Relaxed structures from a DFT study of S on Sb's site at the intrinsic stacking fault on (111) in GaSb (F-43m)

They can include metastable forms and reference structures, such as a clean host or a free molecule. Learned potentials proposed many of the starting structures, and made any amorphous part.

A guest at one site (Ga96SSb95, charge +1), relaxed in r2SCAN:
192
Lattice="13.009 -7.5107 0 0 15.0215 0 0 0 28.3559" pbc="T T T"
Sb 10.837 -3.753 2.642
Sb 0.04 0.023 2.614
Sb 4.296 0.024 2.613
Sb 8.669 0.006 2.637
Sb 13.005 -0.006 2.637
Sb 2.168 3.709 2.613
Sb 6.508 3.758 2.642
Sb 10.848 3.755 2.638
Sb 4.34 7.505 2.637
Sb 8.676 7.517 2.637
Sb 2.168 11.263 2.642
Sb 6.497 11.266 2.637
Ga 8.67 -5.002 3.528
Ga 13.001 -5.002 3.537
Ga 10.836 -1.251 3.528
Ga 6.49 -1.243 3.489
Ga 4.345 2.508 3.537
Ga 8.675 2.508 3.528
Ga 2.168 6.242 3.488
Ga 6.51 6.26 3.528
Ga 10.856 6.268 3.489
Ga 0.003 10.01 3.528
Ga 4.334 10.011 3.528
Ga 2.169 13.761 3.537
Sb 8.669 -5.005 6.179
Sb 2.168 -1.252 6.186
Sb 6.489 -1.243 6.153
Sb 10.837 -1.25 6.179
Sb 0 2.504 6.186
Sb 4.337 2.504 6.186
Sb 8.676 2.506 6.179
Sb 2.168 6.242 6.153
Sb 6.508 6.261 6.179
Sb 10.856 6.268 6.153
Sb 0 10.011 6.179
Sb 4.336 10.011 6.179
Ga 8.661 -2.496 7.049
Ga 8.685 5.014 7.05
Ga 2.169 8.749 7.05
Ga 10.839 -6.258 7.062
Ga 4.338 -2.505 7.062
Ga 2.169 1.252 7.068
Ga 6.507 1.253 7.062
Ga 10.841 1.252 7.067
Ga -0.001 5.01 7.062
Ga 4.338 5.01 7.062
Ga 6.505 8.763 7.067
Ga -0.001 12.516 7.062
Sb 4.338 -2.504 9.714
Sb 8.666 -2.5 9.706
Sb 2.168 1.252 9.719
Sb 6.505 1.251 9.714
Sb 10.841 1.252 9.719
Sb 0 5.009 9.714
Sb 4.336 5.009 9.714
Sb 8.678 5.011 9.706
Sb 13.007 5.007 9.714
Sb 2.168 8.756 9.706
Sb 6.504 8.763 9.719
Sb 10.84 8.761 9.714
Ga 6.505 -3.754 10.606
Ga 10.837 -3.753 10.594
Ga 0 0 10.604
Ga 4.337 0 10.604
Ga 8.673 0 10.606
Ga 2.168 3.757 10.604
Ga 6.508 3.758 10.594
Ga 10.84 3.756 10.606
Ga 0.001 7.511 10.606
Ga 4.336 7.512 10.606
Ga 8.673 7.51 10.606
Ga 2.168 11.262 10.594
Sb 6.505 -3.754 13.277
Sb 10.84 -3.755 13.267
Sb -0.001 0 13.274
Sb 4.336 0 13.274
Sb 8.672 -0.002 13.277
Sb 2.168 3.756 13.274
Sb 6.505 3.756 13.268
Sb 10.839 3.757 13.277
Sb 0.002 7.511 13.277
Sb 4.334 7.511 13.277
Sb 8.673 7.509 13.277
Sb 2.168 11.265 13.268
Ga 10.84 -6.258 14.164
Ga 8.675 -2.506 14.171
Ga 13.006 -2.505 14.164
Ga 2.167 1.251 14.162
Ga 6.503 1.253 14.164
Ga 10.84 1.251 14.163
Ga 4.336 5.006 14.164
Ga 8.668 5.005 14.171
Ga 2.167 8.766 14.171
Ga 6.503 8.762 14.163
Ga 0 12.517 14.164
Ga 4.333 12.517 14.164
Sb 10.842 -6.259 16.837
Sb 4.337 -2.502 16.837
Sb 8.682 -2.508 16.844
Sb 2.169 1.253 16.833
Sb 6.505 1.252 16.837
Sb 10.842 1.252 16.833
Sb 0.002 5.008 16.837
Sb 4.336 5.008 16.837
Sb 8.665 5.003 16.844
Sb 2.169 8.773 16.844
Sb 6.505 8.763 16.833
Sb 0.001 12.519 16.837
Ga 6.508 -3.755 17.719
Ga 10.853 -3.76 17.737
Ga 0.003 0.002 17.72
Ga 4.336 0.002 17.72
Ga 8.675 0 17.719
Ga 2.17 3.755 17.72
Ga 6.496 3.751 17.737
Ga 10.841 3.756 17.719
Ga 0.002 7.514 17.719
Ga 4.337 7.514 17.719
Ga 8.673 7.511 17.719
Ga 2.17 11.279 17.737
Sb 13.008 -7.511 20.38
Sb 6.508 -3.756 20.374
Sb 10.856 -3.764 20.4
Sb 4.338 -0.001 20.379
Sb 8.675 -0.002 20.373
Sb 6.49 3.747 20.4
Sb 2.168 3.757 20.379
Sb 10.838 3.755 20.373
Sb 0.001 7.514 20.373
Sb 4.336 7.514 20.373
Sb 8.671 7.509 20.373
Sb 2.168 11.284 20.4
Ga 8.675 -5.009 21.256
Ga 6.509 -1.253 21.254
Ga 10.845 -1.251 21.256
Ga 2.169 -1.223 21.284
Ga 0.025 2.49 21.284
Ga 4.312 2.49 21.284
Ga 8.672 2.501 21.256
Ga 2.169 6.263 21.254
Ga 6.502 6.26 21.256
Ga 10.838 6.257 21.254
Ga -0.001 10.017 21.256
Ga 4.339 10.017 21.256
Sb 8.668 -5.005 23.913
Sb 6.506 -1.252 23.911
Sb 10.837 -1.248 23.912
Sb 8.678 2.505 23.912
Sb 2.168 6.261 23.91
Sb 6.508 6.263 23.912
Sb 10.839 6.258 23.91
Sb -0.001 10.01 23.912
Sb 4.338 10.01 23.912
Sb 2.168 -1.241 23.966
Sb 0.01 2.498 23.967
Sb 4.327 2.499 23.966
Ga 8.673 -2.503 24.795
Ga 13.006 -2.493 24.79
Ga 6.515 1.25 24.791
Ga 10.842 1.253 24.802
Ga 4.34 5.018 24.79
Ga 8.673 5.007 24.795
Ga 13.002 5 24.79
Ga 2.169 8.764 24.795
Ga 6.505 8.763 24.802
Ga 10.831 8.761 24.79
Ga 4.344 12.511 24.791
Ga 2.17 1.252 24.914
Sb 10.883 -6.239 27.44
Sb 4.299 -2.477 27.441
Sb 8.664 -2.498 27.449
Sb 6.462 1.272 27.44
Sb 0.004 4.961 27.44
Sb 4.333 4.961 27.44
Sb 8.682 5.013 27.449
Sb 2.168 8.752 27.449
Sb 0.038 12.545 27.44
S 2.168 1.252 27.456
Sb 10.841 1.253 27.455
Sb 6.505 8.762 27.455
Ga 6.488 -3.734 28.346
Ga 10.828 -3.747 28.348
Ga 0.086 0.049 28.306
Ga 8.646 0.005 28.345
Ga 4.25 0.05 28.305
Ga 2.169 3.658 28.305
Ga 6.518 3.763 28.348
Ga 10.858 3.778 28.346
Ga 0.01 7.486 28.345
Ga 4.327 7.486 28.345
Ga 8.7 7.515 28.346
Ga 2.169 11.252 28.348
